Relaxed structures from a DFT study of these cases:
- Al vacancy in LiAl (Fd-3m)
- Li on Al's site in LiAl (Fd-3m)
- Al on Li's site in LiAl (Fd-3m)
- Li vacancy in LiAl (Fd-3m)
- interstitial Li in LiAl (Fd-3m)
- interstitial Al in LiAl (Fd-3m)

They can include metastable forms and reference structures, such as a clean host or a free molecule. Learned potentials proposed many of the starting structures, and made any amorphous part.

A periodic cell (Al128Li129), relaxed in r2SCAN:
257
Lattice="0 12.6885 12.6885 12.6885 0 12.6885 12.6885 12.6885 0" pbc="T T T"
Li 6.342 6.342 -0.001
Li 9.505 9.505 0.046
Li 0.797 0.797 0.797
Li 4.777 4.777 1.548
Li 7.94 7.94 1.595
Li 11.152 11.152 1.655
Li 2.011 2.011 2.011
Li 6.368 3.231 3.231
Li 9.519 6.347 3.173
Li 3.231 6.368 3.231
Al 6.376 6.376 3.177
Li 6.347 9.519 3.173
Al 9.54 9.54 3.173
Al 12.764 12.764 3.2
Al 3.369 3.369 3.369
Li 4.777 1.548 4.777
Li 1.548 4.777 4.777
Li 7.942 4.791 4.791
Li 4.791 7.942 4.791
Li 11.102 7.93 4.763
Al 7.96 7.96 4.761
Li 7.93 11.102 4.763
Al 11.138 11.138 4.753
Li 14.275 11.093 4.783
Li 11.093 14.275 4.783
Al 14.34 14.34 4.794
Al 4.87 4.87 4.87
Li 6.342 -0.001 6.342
Li 9.519 3.173 6.347
Li -0.001 6.342 6.342
Li 3.173 9.519 6.347
Li 9.545 9.545 6.346
Al 12.691 9.521 6.349
Al 9.521 12.691 6.349
Li 12.727 12.727 6.343
Li 3.231 3.231 6.368
Al 6.376 3.177 6.376
Al 3.177 6.376 6.376
Li 6.422 6.422 6.422
Al 9.525 6.362 6.362
Li 12.691 6.35 6.35
Al 6.362 9.525 6.362
Li 15.869 9.52 6.352
Li 6.35 12.691 6.35
Al 15.867 12.694 6.354
Li 9.52 15.869 6.352
Al 12.694 15.867 6.354
Li 7.94 1.595 7.94
Li 4.791 4.791 7.942
Li 11.102 4.763 7.93
Li 1.595 7.94 7.94
Al 11.108 7.942 7.942
Li 14.279 7.932 7.932
Li 4.763 11.102 7.93
Al 7.942 11.108 7.942
Li 11.125 11.125 7.933
Al 14.28 11.107 7.933
Li 17.452 11.109 7.935
Li 7.932 14.279 7.932
Al 11.107 14.28 7.933
Li 14.302 14.302 7.928
Al 17.456 14.275 7.935
Li 11.109 17.452 7.935
Al 14.275 17.456 7.935
Al 7.96 4.761 7.96
Al 4.761 7.96 7.96
Li 7.973 7.973 7.973
Li 9.505 0.046 9.505
Li 6.347 3.173 9.519
Al 9.54 3.173 9.54
Li 3.173 6.347 9.519
Li 9.545 6.346 9.545
Al 12.691 6.349 9.521
Al 6.362 6.362 9.525
Li 15.869 6.352 9.52
Li 0.046 9.505 9.505
Al 3.173 9.54 9.54
Li 6.346 9.545 9.545
Al 9.539 9.539 9.539
Li 12.694 9.525 9.525
Al 15.865 9.514 9.514
Al 6.349 12.691 9.521
Li 9.525 12.694 9.525
Al 12.703 12.703 9.519
Li 15.865 12.694 9.519
Al 19.035 12.696 9.515
Li 6.352 15.869 9.52
Al 9.514 15.865 9.514
Li 12.694 15.865 9.519
Al 15.874 15.874 9.519
Al 12.696 19.035 9.515
Li 7.93 4.763 11.102
Al 11.138 4.753 11.138
Li 14.275 4.783 11.093
Li 4.763 7.93 11.102
Al 7.942 7.942 11.108
Li 11.125 7.933 11.125
Al 14.28 7.933 11.107
Li 17.452 7.935 11.109
Al 4.753 11.138 11.138
Li 7.933 11.125 11.125
Al 11.118 11.118 11.118
Li 14.279 11.104 11.104
Al 17.452 11.096 11.096
Li 20.603 11.051 11.051
Li 4.783 14.275 11.093
Al 7.933 14.28 11.107
Li 11.104 14.279 11.104
Al 14.284 14.284 11.106
Li 17.452 14.277 11.106
Al 20.617 14.277 11.103
Li 7.935 17.452 11.109
Al 11.096 17.452 11.096
Li 14.277 17.452 11.106
Al 17.456 17.456 11.105
Li 11.051 20.603 11.051
Al 14.277 20.617 11.103
Li 11.152 1.655 11.152
Li 1.655 11.152 11.152
Al 22.177 12.631 12.631
Al 12.631 22.177 12.631
Al 9.521 6.349 12.691
Li 12.727 6.343 12.727
Li 6.35 6.35 12.691
Al 15.867 6.354 12.694
Al 6.349 9.521 12.691
Li 9.525 9.525 12.694
Al 12.703 9.519 12.703
Li 15.865 9.519 12.694
Al 19.035 9.515 12.696
Li 6.343 12.727 12.727
Al 9.519 12.703 12.703
Li 12.698 12.698 12.698
Al 15.865 12.687 12.687
Li 19.043 12.669 12.669
Al 6.354 15.867 12.694
Li 9.519 15.865 12.694
Al 12.687 15.865 12.687
Li 15.867 15.867 12.692
Al 19.038 15.864 12.691
Li 22.187 15.878 12.696
Al 9.515 19.035 12.696
Li 12.669 19.043 12.669
Al 15.864 19.038 12.691
Li 15.878 22.187 12.696
Al 12.764 3.2 12.764
Al 3.2 12.764 12.764
Li 20.628 14.243 14.243
Al 23.771 14.207 14.207
Li 14.243 20.628 14.243
Al 14.207 23.771 14.207
Li 11.093 4.783 14.275
Al 14.34 4.794 14.34
Li 7.932 7.932 14.279
Al 11.107 7.933 14.28
Li 14.302 7.928 14.302
Al 17.456 7.935 14.275
Li 4.783 11.093 14.275
Al 7.933 11.107 14.28
Li 11.104 11.104 14.279
Al 14.284 11.106 14.284
Li 17.452 11.106 14.277
Al 20.617 11.103 14.277
Al 4.794 14.34 14.34
Li 7.928 14.302 14.302
Al 11.106 14.284 14.284
Li 14.273 14.273 14.273
Al 17.451 14.268 14.268
Li 17.446 17.446 14.276
Al 20.622 17.45 14.28
Al 7.935 17.456 14.275
Li 11.106 17.452 14.277
Al 14.268 17.451 14.268
Al 11.103 20.617 14.277
Al 17.45 20.622 14.28
Li 19.038 15.846 15.846
Al 22.218 15.833 15.833
Li 25.316 15.819 15.819
Li 15.846 19.038 15.846
Al 15.833 22.218 15.833
Li 15.819 25.316 15.819
Li 9.52 6.352 15.869
Al 12.694 6.354 15.867
Li 6.352 9.52 15.869
Al 9.514 9.514 15.865
Li 12.694 9.519 15.865
Al 15.874 9.519 15.874
Al 6.354 12.694 15.867
Li 9.519 12.694 15.865
Al 12.687 12.687 15.865
Li 15.867 12.692 15.867
Al 19.038 12.691 15.864
Li 22.187 12.696 15.878
Al 9.519 15.874 15.874
Li 12.692 15.867 15.867
Al 15.853 15.853 15.853
Al 12.691 19.038 15.864
Al 19.029 19.029 15.863
Li 12.696 22.187 15.878
Li 17.446 14.276 17.446
Al 20.622 14.28 17.45
Li 14.276 17.446 17.446
Al 17.432 17.432 17.432
Li 20.625 17.425 17.425
Al 23.798 17.431 17.431
Al 14.28 20.622 17.45
Li 17.425 20.625 17.425
Al 20.609 20.609 17.446
Al 17.431 23.798 17.431
Li 11.109 7.935 17.452
Al 14.275 7.935 17.456
Li 7.935 11.109 17.452
Al 11.096 11.096 17.452
Li 14.277 11.106 17.452
Al 17.456 11.105 17.456
Al 7.935 14.275 17.456
Li 11.106 14.277 17.452
Al 14.268 14.268 17.451
Al 11.105 17.456 17.456
Al 12.696 9.515 19.035
Al 9.515 12.696 19.035
Li 12.669 12.669 19.043
Al 15.864 12.691 19.038
Li 15.846 15.846 19.038
Al 12.691 15.864 19.038
Al 19.029 15.863 19.029
Al 15.863 19.029 19.029
Li 18.998 18.998 18.998
Al 22.21 19.01 19.01
Al 19.01 22.21 19.01
Li 22.18 22.18 19.028
Li 20.549 20.549 20.549
Li 11.051 11.051 20.603
Al 14.277 11.103 20.617
Li 14.243 14.243 20.628
Al 11.103 14.277 20.617
Al 17.45 14.28 20.622
Al 14.28 17.45 20.622
Li 17.425 17.425 20.625
Al 20.609 17.446 20.609
Al 17.446 20.609 20.609
Al 23.794 20.595 20.595
Al 20.595 23.794 20.595
Al 22.1 22.1 22.1
Al 12.631 12.631 22.177
Li 15.878 12.696 22.187
Al 15.833 15.833 22.218
Li 12.696 15.878 22.187
Al 19.01 19.01 22.21
Li 22.18 19.028 22.18
Li 19.028 22.18 22.18
Al 23.602 23.602 23.602
Al 14.207 14.207 23.771
Al 17.431 17.431 23.798
Al 20.595 20.595 23.794
Li 24.96 24.96 24.96
Li 15.819 15.819 25.316

A periodic cell (Al128Li129), relaxed in r2SCAN:
257
Lattice="0 12.6885 12.6885 12.6885 0 12.6885 12.6885 12.6885 0" pbc="T T T"
Li 9.501 9.501 0.042
Li 0.793 0.793 0.793
Li 4.773 4.773 1.544
Li 7.936 7.936 1.591
Li 11.148 11.148 1.651
Li 2.007 2.007 2.007
Li 6.364 3.227 3.227
Li 3.227 6.364 3.227
Al 6.372 6.372 3.173
Al 9.536 9.536 3.169
Al 12.76 12.76 3.196
Al 3.365 3.365 3.365
Al 11.134 11.134 4.749
Li 4.773 1.544 4.773
Li 1.544 4.773 4.773
Li 7.938 4.787 4.787
Li 4.787 7.938 4.787
Li 11.098 7.926 4.759
Al 7.957 7.957 4.757
Li 7.926 11.098 4.759
Li 14.271 11.089 4.78
Li 11.089 14.271 4.78
Al 14.336 14.336 4.79
Al 4.866 4.866 4.866
Li 12.688 6.346 6.346
Li 9.542 9.542 6.342
Al 12.687 9.517 6.345
Li 15.865 9.516 6.348
Li 6.346 12.688 6.346
Al 9.517 12.687 6.345
Li 12.724 12.724 6.339
Al 15.863 12.69 6.35
Li 9.516 15.865 6.348
Al 12.69 15.863 6.35
Li 3.227 3.227 6.364
Al 6.372 3.173 6.372
Al 3.173 6.372 6.372
Li 6.418 6.418 6.418
Al 9.521 6.358 6.358
Al 6.358 9.521 6.358
Li 7.936 1.591 7.936
Li 4.787 4.787 7.938
Li 11.098 4.759 7.926
Li 1.591 7.936 7.936
Al 11.104 7.938 7.938
Li 14.275 7.928 7.928
Li 4.759 11.098 7.926
Al 7.938 11.104 7.938
Li 11.121 11.121 7.929
Al 14.276 11.103 7.929
Li 17.448 11.105 7.931
Li 7.928 14.275 7.928
Al 11.103 14.276 7.929
Li 14.298 14.298 7.924
Al 17.452 14.271 7.932
Li 11.105 17.448 7.931
Al 14.271 17.452 7.932
Al 7.957 4.757 7.957
Al 4.757 7.957 7.957
Li 7.969 7.969 7.969
Li 9.501 0.042 9.501
Al 9.536 3.169 9.536
Li 9.542 6.342 9.542
Al 12.687 6.345 9.517
Li 15.865 6.348 9.516
Al 6.358 6.358 9.521
Li 0.042 9.501 9.501
Al 3.169 9.536 9.536
Li 6.342 9.542 9.542
Al 9.535 9.535 9.535
Li 12.691 9.521 9.521
Al 15.862 9.51 9.51
Al 6.345 12.687 9.517
Li 9.521 12.691 9.521
Al 12.699 12.699 9.516
Li 15.861 12.69 9.515
Al 19.031 12.692 9.511
Li 6.348 15.865 9.516
Al 9.51 15.862 9.51
Li 12.69 15.861 9.515
Al 15.871 15.871 9.515
Li 19.032 15.858 9.515
Al 12.692 19.031 9.511
Li 15.858 19.032 9.515
Li 20.599 11.048 11.048
Li 11.048 20.599 11.048
Li 11.148 1.651 11.148
Al 11.134 4.749 11.134
Li 7.926 4.759 11.098
Li 14.271 4.78 11.089
Li 4.759 7.926 11.098
Al 7.938 7.938 11.104
Li 11.121 7.929 11.121
Al 14.276 7.929 11.103
Li 17.448 7.931 11.105
Li 1.651 11.148 11.148
Al 4.749 11.134 11.134
Li 7.929 11.121 11.121
Al 11.114 11.114 11.114
Li 14.275 11.1 11.1
Al 17.448 11.092 11.092
Li 4.78 14.271 11.089
Al 7.929 14.276 11.103
Li 11.1 14.275 11.1
Al 14.28 14.28 11.102
Li 17.448 14.273 11.102
Al 20.613 14.273 11.1
Li 7.931 17.448 11.105
Al 11.092 17.448 11.092
Li 14.273 17.448 11.102
Al 17.453 17.453 11.101
Al 14.273 20.613 11.1
Al 22.173 12.627 12.627
Al 12.627 22.173 12.627
Li 6.346 6.346 12.688
Al 9.517 6.345 12.687
Li 12.724 6.339 12.724
Al 15.863 6.35 12.69
Al 6.345 9.517 12.687
Li 9.521 9.521 12.691
Al 12.699 9.516 12.699
Li 15.861 9.515 12.69
Al 19.031 9.511 12.692
Li 6.339 12.724 12.724
Al 9.516 12.699 12.699
Li 12.694 12.694 12.694
Al 15.861 12.683 12.683
Li 19.039 12.665 12.665
Al 6.35 15.863 12.69
Li 9.515 15.861 12.69
Al 12.683 15.861 12.683
Li 15.863 15.863 12.688
Al 19.034 15.86 12.687
Li 22.183 15.874 12.692
Al 9.511 19.031 12.692
Li 12.665 19.039 12.665
Al 15.86 19.034 12.687
Li 15.874 22.183 12.692
Al 12.76 3.196 12.76
Al 3.196 12.76 12.76
Li 20.624 14.239 14.239
Al 23.767 14.203 14.203
Li 14.239 20.624 14.239
Al 14.203 23.767 14.203
Li 11.089 4.78 14.271
Al 14.336 4.79 14.336
Li 7.928 7.928 14.275
Al 11.103 7.929 14.276
Li 14.298 7.924 14.298
Al 17.452 7.932 14.271
Li 4.78 11.089 14.271
Al 7.929 11.103 14.276
Li 11.1 11.1 14.275
Al 14.28 11.102 14.28
Li 17.448 11.102 14.273
Al 20.613 11.1 14.273
Al 4.79 14.336 14.336
Li 7.924 14.298 14.298
Al 11.102 14.28 14.28
Li 14.269 14.269 14.269
Al 17.448 14.264 14.264
Li 11.102 17.448 14.273
Al 14.264 17.448 14.264
Li 17.442 17.442 14.272
Al 20.618 17.446 14.276
Al 7.932 17.452 14.271
Al 11.1 20.613 14.273
Al 17.446 20.618 14.276
Al 15.849 15.849 15.849
Li 19.034 15.842 15.842
Al 22.214 15.829 15.829
Li 25.312 15.815 15.815
Li 15.842 19.034 15.842
Al 15.829 22.214 15.829
Li 15.815 25.312 15.815
Li 9.516 6.348 15.865
Al 12.69 6.35 15.863
Li 6.348 9.516 15.865
Al 9.51 9.51 15.862
Li 12.69 9.515 15.861
Al 15.871 9.515 15.871
Li 19.032 9.515 15.858
Al 6.35 12.69 15.863
Li 9.515 12.69 15.861
Al 12.683 12.683 15.861
Li 15.863 12.688 15.863
Al 19.034 12.687 15.86
Li 22.183 12.692 15.874
Al 9.515 15.871 15.871
Li 12.688 15.863 15.863
Li 9.515 19.032 15.858
Al 12.687 19.034 15.86
Al 19.025 19.025 15.859
Li 12.692 22.183 15.874
Li 11.105 7.931 17.448
Li 7.931 11.105 17.448
Al 11.092 11.092 17.448
Li 14.273 11.102 17.448
Li 11.102 14.273 17.448
Al 14.264 14.264 17.448
Li 17.442 14.272 17.442
Al 20.618 14.276 17.446
Li 14.272 17.442 17.442
Al 17.428 17.428 17.428
Li 20.621 17.421 17.421
Al 23.794 17.427 17.427
Al 14.276 20.618 17.446
Li 17.421 20.621 17.421
Al 20.605 20.605 17.442
Al 17.427 23.794 17.427
Al 14.271 7.932 17.452
Al 17.453 11.101 17.453
Al 7.932 14.271 17.452
Al 11.101 17.453 17.453
Al 12.692 9.511 19.031
Li 15.858 9.515 19.032
Al 9.511 12.692 19.031
Li 12.665 12.665 19.039
Al 15.86 12.687 19.034
Li 15.842 15.842 19.034
Li 9.515 15.858 19.032
Al 12.687 15.86 19.034
Al 19.025 15.859 19.025
Al 15.859 19.025 19.025
Li 18.994 18.994 18.994
Al 22.206 19.006 19.006
Li 25.372 19.027 19.027
Al 19.006 22.206 19.006
Li 22.176 22.176 19.025
Li 19.027 25.372 19.027
Li 20.545 20.545 20.545
Li 11.048 11.048 20.599
Al 14.273 11.1 20.613
Li 14.239 14.239 20.624
Al 11.1 14.273 20.613
Al 17.446 14.276 20.618
Al 14.276 17.446 20.618
Li 17.421 17.421 20.621
Al 20.605 17.442 20.605
Al 17.442 20.605 20.605
Al 23.79 20.591 20.591
Al 20.591 23.79 20.591
Al 22.097 22.097 22.097
Al 12.627 12.627 22.173
Li 15.874 12.692 22.183
Al 15.829 15.829 22.214
Li 12.692 15.874 22.183
Al 19.006 19.006 22.206
Li 22.176 19.025 22.176
Li 19.025 22.176 22.176
Al 23.598 23.598 23.598
Al 14.203 14.203 23.767
Al 17.427 17.427 23.794
Al 20.591 20.591 23.79
Li 24.956 24.956 24.956
Li 15.815 15.815 25.312
Li 19.027 19.027 25.372

A periodic cell (Al129Li128), relaxed in r2SCAN:
257
Lattice="0 12.6885 12.6885 12.6885 0 12.6885 12.6885 12.6885 0" pbc="T T T"
Li 9.511 9.509 0.034
Li 6.349 6.319 0.077
Al 2.604 2.379 1.018
Li 0.841 0.825 1.15
Li 4.516 4.463 1.339
Li 7.934 7.919 1.61
Li 11.141 11.128 1.632
Li 2.925 0.295 2.929
Li 0.357 2.875 2.912
Al 6.304 6.311 3.122
Li 6.382 3.245 3.206
Li 3.247 6.332 3.19
Li 9.545 6.359 3.185
Al 9.509 9.52 3.178
Li 12.678 9.494 3.245
Li 9.518 12.695 3.212
Al 12.669 12.67 3.31
Al 3.204 3.165 3.393
Al 7.902 7.921 4.733
Li 4.792 1.513 4.796
Li 1.533 4.749 4.767
Al 4.8 4.775 4.811
Li 7.927 4.792 4.755
Li 4.79 7.927 4.767
Li 11.077 7.953 4.788
Li 7.908 11.122 4.751
Al 11.078 11.092 4.788
Li 14.352 11.128 4.763
Li 11.131 14.34 4.768
Al 14.288 14.259 4.915
Li 9.508 3.173 6.341
Al 3.183 6.339 6.349
Al 9.495 6.35 6.338
Al 12.704 9.532 6.341
Li 9.435 9.556 6.332
Li 9.534 15.873 6.341
Li 12.681 19.007 6.326
Li 3.202 3.183 6.383
Al 6.365 3.176 6.359
Li 6.368 6.36 6.379
Li 12.657 6.377 6.35
Li 3.183 9.525 6.35
Al 6.347 9.529 6.355
Al 9.505 12.696 6.355
Li 12.678 12.663 6.373
Al 15.878 12.675 6.404
Al 12.698 15.862 6.396
Li 7.928 1.585 7.922
Li 11.083 4.73 7.919
Li 4.777 4.766 7.943
Al 7.938 4.756 7.943
Li 1.601 7.912 7.917
Al 4.759 7.936 7.934
Li 7.929 7.948 7.943
Li 14.308 7.938 7.925
Al 11.034 7.999 7.879
Li 11.082 11.094 7.919
Al 14.29 11.093 7.949
Li 7.927 14.262 7.948
Al 11.1 14.28 7.937
Li 14.28 14.265 7.942
Al 17.471 14.269 7.946
Al 14.28 17.457 7.945
Li 4.77 11.124 7.963
Al 7.888 11.146 7.969
Li 17.46 11.087 7.959
Li 11.109 17.449 7.954
Al 12.551 6.467 9.407
Li 9.505 0.029 9.497
Li 6.356 3.171 9.526
Al 9.512 3.17 9.517
Li 3.179 6.349 9.525
Al 6.349 6.355 9.525
Li 9.517 6.369 9.504
Li 0.036 9.487 9.487
Al 3.181 9.506 9.518
Li 6.34 9.51 9.539
Al 9.49 9.544 9.529
Li 12.661 9.524 9.49
Al 15.864 9.504 9.521
Li 9.54 12.686 9.523
Al 12.683 12.683 9.519
Li 15.873 12.686 9.523
Al 19.046 12.688 9.52
Li 6.354 15.795 9.545
Al 9.523 15.855 9.514
Li 12.693 15.861 9.518
Al 15.87 15.861 9.523
Al 12.702 19.038 9.521
Li 3.222 12.754 9.572
Al 6.278 12.758 9.587
Li 13.899 5.041 10.841
Li 11.1 1.657 11.134
Li 7.938 4.778 11.095
Al 11.095 4.759 11.091
Li 4.763 7.932 11.119
Al 7.938 7.93 11.124
Al 14.233 7.945 11.062
Li 11.073 7.959 11.138
Li 17.519 7.953 11.092
Li 1.645 11.084 11.095
Al 4.739 11.086 11.133
Li 7.912 11.128 11.095
Al 11.107 11.097 11.116
Li 14.266 11.092 11.088
Al 17.461 11.09 11.095
Li 20.625 11.07 11.071
Al 7.983 14.273 11.112
Li 11.104 14.274 11.107
Al 14.276 14.272 11.103
Li 17.457 14.275 11.108
Al 20.625 14.269 11.106
Al 17.451 17.449 11.108
Li 7.959 17.472 11.092
Al 11.105 17.452 11.097
Li 14.278 17.451 11.106
Li 11.076 20.611 11.075
Al 14.28 20.619 11.109
Li 4.498 14.571 11.46
Li 15.424 3.933 11.943
Al 15.869 6.429 12.619
Li 15.852 9.501 12.65
Al 22.207 12.646 12.644
Li 6.353 12.697 12.635
Al 12.648 22.19 12.647
Li 9.488 3.211 12.692
Al 12.776 3.196 12.721
Al 9.534 6.327 12.709
Li 12.681 6.363 12.748
Al 6.347 9.522 12.704
Li 9.503 9.535 12.704
Al 12.695 9.516 12.694
Al 19.055 9.527 12.703
Al 9.531 12.678 12.694
Li 12.692 12.684 12.692
Al 15.864 12.682 12.679
Li 19.04 12.671 12.677
Al 6.501 15.876 12.702
Li 9.528 15.87 12.694
Al 12.689 15.863 12.69
Li 15.857 15.865 12.69
Al 19.042 15.864 12.691
Al 9.535 19.042 12.704
Li 12.674 19.043 12.68
Al 15.862 19.036 12.701
Li 19.035 19.03 12.699
Li 15.878 22.187 12.727
Al 3.155 12.61 12.787
Li 20.64 14.241 14.248
Al 23.747 14.239 14.235
Li 11.158 4.692 14.324
Al 14.373 4.836 14.257
Li 7.936 7.921 14.285
Al 11.104 7.94 14.284
Li 14.313 7.948 14.292
Al 17.444 7.955 14.253
Li 4.776 11.114 14.349
Al 7.935 11.107 14.285
Li 11.111 11.097 14.281
Al 14.287 11.1 14.276
Li 17.44 11.098 14.264
Al 20.631 11.115 14.279
Al 4.979 14.281 14.306
Li 7.969 14.263 14.304
Al 11.109 14.274 14.284
Li 14.276 14.27 14.271
Al 17.444 14.274 14.265
Li 11.109 17.449 14.287
Li 17.449 17.443 14.281
Al 7.99 17.46 14.292
Al 14.265 17.453 14.277
Al 20.615 17.451 14.29
Al 11.107 20.631 14.278
Li 14.236 20.635 14.266
Al 17.457 20.614 14.291
Al 14.205 23.707 14.282
Al 12.719 6.361 15.842
Li 19.03 9.527 15.843
Al 22.194 15.832 15.842
Li 9.549 6.323 15.872
Al 9.521 9.511 15.861
Li 12.705 9.515 15.866
Al 15.877 9.521 15.871
Al 6.397 12.671 15.903
Li 9.529 12.681 15.879
Al 12.694 12.686 15.865
Li 15.867 12.692 15.863
Al 19.027 12.699 15.855
Li 19.039 15.843 15.85
Al 9.532 15.867 15.885
Li 12.694 15.86 15.871
Al 15.851 15.861 15.858
Al 12.681 19.045 15.875
Li 15.85 19.037 15.854
Al 19.032 19.03 15.87
Al 15.839 22.18 15.858
Li 19.042 22.208 15.892
Li 11.125 7.937 17.443
Al 14.29 7.924 17.45
Li 14.285 11.105 17.449
Al 17.456 11.105 17.446
Al 17.441 17.436 17.441
Li 20.621 17.428 17.429
Al 23.861 17.377 17.38
Li 17.429 20.608 17.444
Al 20.629 20.606 17.45
Al 17.397 23.824 17.407
Li 7.965 11.087 17.47
Al 11.111 11.092 17.451
Al 7.945 14.271 17.467
Li 11.113 14.276 17.458
Al 14.277 14.271 17.456
Li 17.436 14.293 17.453
Al 20.616 14.277 17.453
Al 11.106 17.447 17.46
Li 14.263 17.464 17.454
Al 14.289 20.608 17.469
Al 12.71 9.517 19.04
Al 9.53 12.691 19.041
Li 12.681 12.668 19.04
Al 15.876 12.685 19.029
Li 19.016 12.707 19.035
Al 12.692 15.866 19.039
Al 19.039 15.859 19.03
Al 15.865 19.02 19.045
Li 19.025 19.013 19.01
Al 22.244 18.99 18.99
Li 15.884 22.216 19.037
Al 19.008 22.214 19.005
Li 22.218 22.188 19.032
Li 19.029 25.343 19.029
Li 15.834 15.894 19.054
Li 20.606 20.58 20.537
Li 11.09 11.078 20.62
Al 14.295 11.119 20.636
Li 14.279 14.236 20.591
Al 11.103 14.277 20.615
Al 17.428 14.303 20.608
Li 17.487 17.441 20.62
Al 20.629 17.439 20.608
Al 14.23 17.489 20.621
Al 17.452 20.615 20.611
Al 23.804 20.591 20.593
Al 20.612 23.785 20.597
Al 22.153 22.136 22.136
Al 12.678 12.688 22.197
Li 12.72 15.79 22.202
Al 15.822 15.896 22.161
Li 15.907 19.007 22.243
Al 19.063 19.043 22.18
Li 22.194 19.041 22.185
Li 19.063 22.182 22.18
Al 23.681 23.668 23.654
Al 17.585 17.465 23.772
Al 20.616 20.603 23.807
Al 14.307 14.25 23.879
Li 25.115 25.094 25.001
